Relaxed structures: Fm-3m Na2Se(111) on Pa-3 RuS2(100)

5 cells of Na2Se(111) on 3 of RuS2(100), with [1-21] along [011]; the film is strained by +0.1% and −3.7% in the plane and +1.3% along its normal. The learned potential PET-MAD placed the film on the substrate, for up to three pairs of terminations. DFT then relaxed up to 6 Å on each side of the interface, with the rest of the substrate held and the rest of the film rigid, and the same atoms of each slab alone.

The interface (50 Na, 48 Ru, 96 S and 25 Se atoms), relaxed in r2SCAN+rVV10:
219
Lattice="5.6178 5.6178 0 -11.2356 5.6178 0 0 0 56" pbc="T T F"
S -0.63 0.564 7.589
S -2.177 3.375 7.594
S -6.248 6.182 7.589
S -0.63 6.182 7.589
S -7.795 8.993 7.594
S -2.177 8.993 7.594
Ru -0.032 2.696 8.291
Ru -8.39 5.503 8.293
Ru -2.773 5.503 8.293
Ru 2.845 5.503 8.293
Ru -5.65 8.313 8.291
Ru -0.032 8.313 8.291
S -3.439 2.099 8.796
S -4.986 4.908 8.798
S 0.631 4.908 8.798
S -9.056 7.717 8.796
S -3.439 7.717 8.796
S -4.986 10.526 8.798
S -0.623 2.156 10.361
S -7.801 4.965 10.364
S -2.183 4.965 10.364
S 3.435 4.965 10.364
S -6.241 7.774 10.361
S -0.623 7.774 10.361
Ru -2.794 2.804 11.005
Ru -5.629 5.613 11.004
Ru -0.011 5.613 11.004
Ru 5.607 5.613 11.004
Ru -8.412 8.422 11.005
Ru -2.794 8.422 11.005
S -4.977 3.44 11.644
S 0.641 3.44 11.644
S -9.066 6.249 11.645
S -3.448 6.249 11.645
S 2.17 6.249 11.645
S -4.977 9.058 11.644
S -0.629 0.629 13.188
S -2.18 3.438 13.188
S 3.438 3.438 13.188
S -6.247 6.246 13.188
S -0.629 6.247 13.188
S -2.18 9.055 13.188
Ru -5.618 2.809 13.816
Ru 0 2.809 13.816
Ru -8.427 5.618 13.816
Ru -2.809 5.618 13.816
Ru 2.809 5.618 13.816
Ru -5.618 8.427 13.816
S -3.438 2.18 14.445
S 2.18 2.18 14.445
S -4.989 4.989 14.445
S 0.629 4.989 14.445
S -3.438 7.798 14.445
S -4.989 10.607 14.445
S -0.629 2.18 15.996
S -7.798 4.989 15.996
S -2.18 4.989 15.996
S 3.438 4.989 15.996
S -6.247 7.798 15.996
S -0.629 7.798 15.996
Ru 0 0 16.625
Ru -2.809 2.809 16.625
Ru 2.809 2.809 16.625
Ru -5.618 5.618 16.625
Ru 0 5.618 16.625
Ru -2.809 8.427 16.625
S -4.989 3.438 17.254
S 0.629 3.438 17.254
S -9.055 6.247 17.254
S -3.438 6.246 17.254
S 2.18 6.246 17.254
S -4.989 9.055 17.254
S -0.629 0.629 18.805
S -2.18 3.438 18.805
S 3.438 3.438 18.805
S -6.247 6.246 18.805
S -0.629 6.247 18.805
S -2.18 9.055 18.805
Ru -5.618 2.809 19.434
Ru 0 2.809 19.434
Ru -8.427 5.618 19.434
Ru -2.809 5.618 19.434
Ru 2.809 5.618 19.434
Ru -5.618 8.427 19.434
S -3.438 2.18 20.063
S 2.18 2.18 20.063
S -4.989 4.989 20.063
S 0.629 4.989 20.063
S -3.438 7.798 20.063
S -4.989 10.607 20.063
S -0.629 2.18 21.614
S -7.798 4.989 21.614
S -2.18 4.989 21.614
S 3.438 4.989 21.614
S -6.247 7.798 21.614
S -0.629 7.798 21.614
Ru 0 0 22.243
Ru -2.809 2.809 22.243
Ru 2.809 2.809 22.243
Ru -5.618 5.618 22.243
Ru 0 5.618 22.243
Ru -2.809 8.427 22.243
S -4.989 3.438 22.872
S 0.629 3.438 22.872
S -9.055 6.247 22.872
S -3.438 6.246 22.872
S 2.18 6.246 22.872
S -4.989 9.055 22.872
S -0.636 0.628 24.416
S -2.17 3.439 24.412
S -6.256 6.248 24.409
S -0.636 6.246 24.414
S -7.787 9.057 24.412
S -2.173 9.056 24.411
Ru -8.428 5.609 25.047
Ru 0.001 8.417 25.047
Ru 0.002 2.803 25.055
Ru -2.807 5.612 25.052
Ru 2.809 5.611 25.052
Ru -5.615 8.423 25.054
S -3.439 2.162 25.687
S -4.983 4.974 25.681
S 0.632 4.974 25.701
S -9.058 7.79 25.688
S -3.437 7.79 25.7
S -4.991 10.59 25.704
S -0.63 2.114 27.248
S -7.797 4.918 27.238
S -6.243 7.741 27.241
S -0.636 7.73 27.243
S -2.172 4.917 27.254
S 3.448 4.926 27.256
Ru -5.591 5.527 27.743
Ru -2.853 2.714 27.76
Ru 0.043 5.513 27.787
Ru -8.447 8.318 27.766
Ru -2.845 8.333 27.781
Ru -5.583 11.146 27.786
S -4.992 3.411 28.415
S -9.067 6.216 28.39
S -3.457 6.218 28.406
S 2.179 6.218 28.444
S 0.646 3.392 28.455
S -4.989 9.017 28.479
Na 3.301 4.592 30.608
Na -1.085 3.411 30.713
Na 0.036 7.897 30.823
Na -4.487 6.796 30.854
Na -8.949 5.606 30.954
Se -0.364 0.762 31.546
Se -7.12 7.574 31.636
Se -2.563 8.652 31.636
Se 0.721 5.311 31.723
Se -3.668 4.14 31.752
Na -2.94 1.538 32.689
Na 1.507 2.703 32.653
Na -6.289 4.919 32.7
Na -1.835 6.046 32.717
Na -5.245 9.424 32.655
Na -0.367 0.772 34.587
Na -3.723 4.13 34.635
Na 0.747 5.275 34.629
Na -7.12 7.522 34.598
Na -2.615 8.639 34.603
Se -2.972 1.54 35.628
Se 1.522 2.664 35.628
Se -6.343 4.911 35.628
Se -1.848 6.035 35.628
Se -5.219 9.405 35.628
Na -1.085 3.427 36.63
Na 3.409 4.551 36.63
Na -8.95 5.674 36.63
Na -4.456 6.798 36.63
Na 0.039 7.921 36.63
Na -2.985 1.524 38.562
Na 1.509 2.648 38.562
Na -6.356 4.895 38.562
Na -1.862 6.019 38.562
Na -5.232 9.389 38.562
Se -1.099 3.413 39.567
Se 3.395 4.536 39.567
Se -8.964 5.66 39.567
Se -4.47 6.784 39.567
Se 0.024 7.907 39.567
Na -0.336 0.806 40.569
Na -3.707 4.176 40.569
Na 0.788 5.3 40.569
Na -7.077 7.547 40.569
Na -2.583 8.671 40.569
Na -1.113 3.397 42.501
Na 3.382 4.52 42.501
Na -8.978 5.644 42.501
Na -4.483 6.768 42.501
Na 0.011 7.891 42.501
Se -0.35 0.791 43.506
Se -3.721 4.162 43.506
Se 0.773 5.286 43.506
Se -7.092 7.533 43.506
Se -2.597 8.656 43.506
Na -2.96 1.555 44.51
Na 1.534 2.679 44.51
Na -6.331 4.926 44.51
Na -1.836 6.049 44.51
Na -5.207 9.42 44.51
Na -0.353 0.783 46.422
Na -3.724 4.154 46.422
Na 0.77 5.277 46.422
Na -7.094 7.524 46.422
Na -2.6 8.648 46.422
Se -2.965 1.544 47.473
Se 1.529 2.667 47.473
Se -6.335 4.914 47.473
Se -1.841 6.038 47.473
Se -5.212 9.409 47.473
Na -1.08 3.431 48.393
Na 3.414 4.554 48.393
Na -8.945 5.678 48.393
Na -4.451 6.801 48.393
Na 0.043 7.925 48.393

The strained slab of Fm-3m Na2Se(111) alone (50 Na and 25 Se atoms), relaxed in r2SCAN+rVV10:
75
Lattice="5.6178 5.6178 0 -11.2356 5.6178 0 0 0 30.72" pbc="T T F"
Na -1.107 3.391 6.541
Na 3.383 4.515 6.539
Na -8.975 5.638 6.538
Na -4.479 6.761 6.539
Na 0.016 7.886 6.541
Se -0.344 0.782 7.457
Se -3.714 4.154 7.458
Se 0.78 5.278 7.457
Se -7.085 7.524 7.453
Se -2.59 8.648 7.458
Na -2.953 1.547 8.504
Na 1.542 2.667 8.504
Na -6.324 4.92 8.504
Na -1.831 6.044 8.503
Na -5.198 9.411 8.505
Na -0.366 0.76 10.406
Na -3.736 4.133 10.406
Na 0.759 5.256 10.404
Na -7.107 7.505 10.407
Na -2.611 8.626 10.412
Se -2.969 1.529 11.417
Se 1.526 2.652 11.417
Se -6.339 4.899 11.417
Se -1.845 6.023 11.417
Se -5.216 9.394 11.417
Na -1.081 3.416 12.419
Na 3.413 4.539 12.419
Na -8.946 5.663 12.419
Na -4.452 6.786 12.419
Na 0.042 7.91 12.419
Na -2.982 1.513 14.351
Na 1.512 2.636 14.351
Na -6.352 4.883 14.351
Na -1.858 6.007 14.351
Na -5.229 9.377 14.351
Se -1.096 3.401 15.356
Se 3.398 4.525 15.356
Se -8.961 5.648 15.356
Se -4.467 6.772 15.356
Se 0.028 7.896 15.356
Na -0.332 0.794 16.358
Na -3.703 4.165 16.358
Na 0.791 5.288 16.358
Na -7.074 7.535 16.358
Na -2.579 8.659 16.358
Na -1.109 3.385 18.29
Na 3.385 4.509 18.29
Na -8.974 5.632 18.29
Na -4.48 6.756 18.29
Na 0.014 7.879 18.29
Se -0.347 0.78 19.295
Se -3.718 4.15 19.295
Se 0.777 5.274 19.295
Se -7.088 7.521 19.295
Se -2.594 8.645 19.295
Na -2.956 1.543 20.298
Na 1.538 2.667 20.298
Na -6.327 4.914 20.298
Na -1.833 6.038 20.298
Na -5.204 9.408 20.298
Na -0.35 0.771 22.211
Na -3.72 4.142 22.211
Na 0.774 5.266 22.211
Na -7.091 7.513 22.211
Na -2.597 8.636 22.211
Se -2.961 1.532 23.262
Se 1.533 2.655 23.262
Se -6.332 4.903 23.262
Se -1.838 6.026 23.262
Se -5.208 9.397 23.262
Na -1.077 3.419 24.182
Na 3.418 4.542 24.182
Na -8.942 5.666 24.182
Na -4.447 6.79 24.182
Na 0.047 7.913 24.182
